KBa2PCl2 (P-6m2)

This crystal was derived from CsBa2PCl2 (P-6m2; itself a randomly generated crystal) by replacing Cs by K.

We optimised the atoms and lattice with plane-wave PBE in GPAW, keeping the symmetry. We then ran the hybrid PBE0 (VASP) and TPSS (VASP) on the result. For comparison we relaxed it with the machine-learned potential PET-OMat-S.

Computing times, on virtual CPUs of a shared server
Method | k-points | One run
PBE (GPAW) | 6×6×2 | 84 s on 2 CPUs
TPSS (VASP) | 6×6×2 | not given
PBE0 (VASP) | 3×3×1 | not given
PET-OMat-S | n/a | under 1 s on 1 CPU
One run is the wall time to compute the 6-atom cell from scratch, at fixed geometry with those k-points, plus any analysis of its bands, orbitals and charges, which differs between methods.

The formation energy's elemental references include orthorhombic P.

The crystal is hexagonal (P-6m2). Its primitive cell in JSON:
{"lattice_angstrom": [[4.4992, 0.0, 0.0], [-2.2496, 3.8964, 0.0], [0.0, 0.0, 12.0894]], "species": ["P", "Cl", "Cl", "K", "Ba", "Ba"], "fractional": [[0.0, 0.0, 0.0], [0.6667, 0.3333, 0.6617], [0.6667, 0.3333, 0.3383], [0.3333, 0.6667, 0.5], [0.3333, 0.6667, 0.8498], [0.3333, 0.6667, 0.1502]]}

K has 6 Cl at 3.25 Å.

Band gap (eV): PBE gives 1.38, PBE0 gives 2.72, TPSS gives 1.64
Formation energy (eV/atom): PBE gives −1.712, PET-OMat-S gives −1.769
Volume per atom (Å³): PBE gives 35.32, PET-OMat-S gives 35.61
Bulk modulus (GPa): PET-OMat-S gives 22
Highest TO phonon at Γ (cm⁻¹): PBE gives 248, PET-OMat-S gives 308

In PBE the gap is direct; the valence edge is mainly P p; the conduction edge is mainly Cl s and K s.

At 0 K, PBE finds no imaginary vibration at the zone centre.